Relaxed crystal structures

Li3TlTiSe4 (P-43m), relaxed in r2SCAN+rVV10:
{"group": "P-43m", "cell": {"a": 6.318}, "sites": [["Li", "3c", 0, 0.5, 0.5], ["Tl", "1a", 0, 0, 0], ["Ti", "1b", 0.5, 0.5, 0.5], ["Se", "4e", 0.2835, 0.2835, 0.2835]]}

Tl2HfSe3 (P21/m), relaxed in r2SCAN+rVV10:
{"group": "P2_1/m", "cell": {"a": 8.147, "b": 3.882, "c": 10.621, "beta": 97.4}, "sites": [["Hf", "2e", 0.0899, 0.25, 0.1655], ["Se", "2e", 0.1913, 0.75, 0.0139], ["Se", "2e", 0.9527, 0.75, 0.2892], ["Se", "2e", 0.3693, 0.25, 0.3101], ["Tl", "2e", 0.4363, 0.25, 0.8412], ["Tl", "2e", 0.2504, 0.75, 0.5039]]}

TlCuHfSe3 (Cmcm), relaxed in r2SCAN+rVV10:
{"group": "Cmcm", "cell": {"a": 3.823, "b": 14.439, "c": 10.093}, "sites": [["Tl", "4c", 0, 0.7485, 0.25], ["Hf", "4a", 0, 0, 0], ["Cu", "4c", 0, 0.4608, 0.25], ["Se", "4c", 0, 0.065, 0.25], ["Se", "8f", 0, 0.3731, 0.0479]]}

Tl2Cu2HfSe4 (P42/mcm), relaxed in r2SCAN+rVV10:
{"group": "P4_2/mcm", "cell": {"a": 5.767, "c": 13.43}, "sites": [["Hf", "2b", 0, 0, 0.25], ["Cu", "4e", 0, 0.5, 0.25], ["Se", "8o", 0.2545, 0.2545, 0.1455], ["Tl", "4j", 0.2416, 0.2416, 0.5]]}

Tl2Ag2HfSe4 (P42/mcm), relaxed in r2SCAN+rVV10:
{"group": "P4_2/mcm", "cell": {"a": 6.095, "c": 13.581}, "sites": [["Hf", "2b", 0, 0, 0.25], ["Ag", "4e", 0, 0.5, 0.25], ["Se", "8o", 0.2324, 0.2324, 0.1363], ["Tl", "4j", 0.2395, 0.2395, 0.5]]}

Tl2Ag2HfSe4 (P42/nnm), relaxed in r2SCAN+rVV10:
{"group": "P4_2/nnm", "origin": 1, "cell": {"a": 6.094, "c": 13.482}, "sites": [["Hf", "2a", 0, 0, 0], ["Ag", "4c", 0, 0.5, 0], ["Se", "8m", 0.233, 0.233, 0.1142], ["Tl", "4f", 0.75, 0.75, 0.75]]}

Tl2PbHfSe4 (C2/c), relaxed in r2SCAN+rVV10:
{"group": "C2/c", "cell": {"a": 15.936, "b": 8.498, "c": 6.994, "beta": 109.15}, "sites": [["Hf", "4e", 0, 0.123, 0.25], ["Pb", "4e", 0, 0.6225, 0.25], ["Se", "8f", 0.0987, 0.1027, 0.0038], ["Se", "8f", 0.1088, 0.6582, 0.9666], ["Tl", "8f", 0.2519, 0.1261, 0.7718]]}

Tl2CdHfSe4 (I-42m), relaxed in r2SCAN+rVV10:
{"group": "I-42m", "cell": {"a": 8.148, "c": 6.697}, "sites": [["Hf", "2a", 0, 0, 0], ["Cd", "2b", 0, 0, 0.5], ["Tl", "4c", 0, 0.5, 0], ["Se", "8i", 0.1732, 0.1732, 0.2308]]}

Tl2CdHfSe4 (I-42m), relaxed in PBEsol:
{"group": "I-42m", "cell": {"a": 8.084, "c": 6.609}, "sites": [["Hf", "2a", 0, 0, 0], ["Cd", "2b", 0, 0, 0.5], ["Tl", "4c", 0, 0.5, 0], ["Se", "8i", 0.1753, 0.1753, 0.2316]]}

Li2Tl2HfSe4 (P42/nnm), relaxed in r2SCAN+rVV10:
{"group": "P4_2/nnm", "origin": 1, "cell": {"a": 6.083, "c": 13.174}, "sites": [["Hf", "2a", 0, 0, 0], ["Li", "4c", 0, 0.5, 0], ["Se", "8m", 0.2398, 0.2398, 0.1066], ["Tl", "4f", 0.75, 0.75, 0.75]]}

Tl2Au2HfSe4 (P42/nnm), relaxed in r2SCAN+rVV10:
{"group": "P4_2/nnm", "origin": 1, "cell": {"a": 6.011, "c": 13.497}, "sites": [["Hf", "2a", 0, 0, 0], ["Au", "4c", 0, 0.5, 0], ["Se", "8m", 0.2373, 0.2373, 0.1149], ["Tl", "4f", 0.75, 0.75, 0.75]]}

Tl2Ag2HfSe4 (C2/m), relaxed in r2SCAN+rVV10:
{"group": "C2/m", "cell": {"a": 15.332, "b": 3.984, "c": 7.837, "beta": 111.57}, "sites": [["Hf", "2a", 0, 0, 0], ["Se", "4i", 0.1876, 0, 0.2025], ["Se", "4i", 0.4963, 0, 0.2341], ["Ag", "4i", 0.319, 0, 0.0351], ["Tl", "4i", 0.8596, 0, 0.4194]]}

Tl2Ag2HfSe4 (C2/m), relaxed in r2SCAN+rVV10:
{"group": "C2/m", "cell": {"a": 15.625, "b": 4.019, "c": 9.348, "beta": 131.78}, "sites": [["Hf", "2a", 0, 0, 0], ["Se", "4i", 0.9339, 0, 0.2052], ["Se", "4i", 0.6444, 0, 0.2412], ["Ag", "4i", 0.7046, 0, 0.0367], ["Tl", "4i", 0.3709, 0, 0.4403]]}

Tl2Cu2HfSe4 (C2/m), relaxed in r2SCAN+rVV10:
{"group": "C2/m", "cell": {"a": 14.417, "b": 3.892, "c": 9.149, "beta": 127.22}, "sites": [["Hf", "2a", 0, 0, 0], ["Se", "4i", 0.9112, 0, 0.1888], ["Se", "4i", 0.6466, 0, 0.2271], ["Cu", "4i", 0.6921, 0, 0.0093], ["Tl", "4i", 0.3666, 0, 0.4355]]}
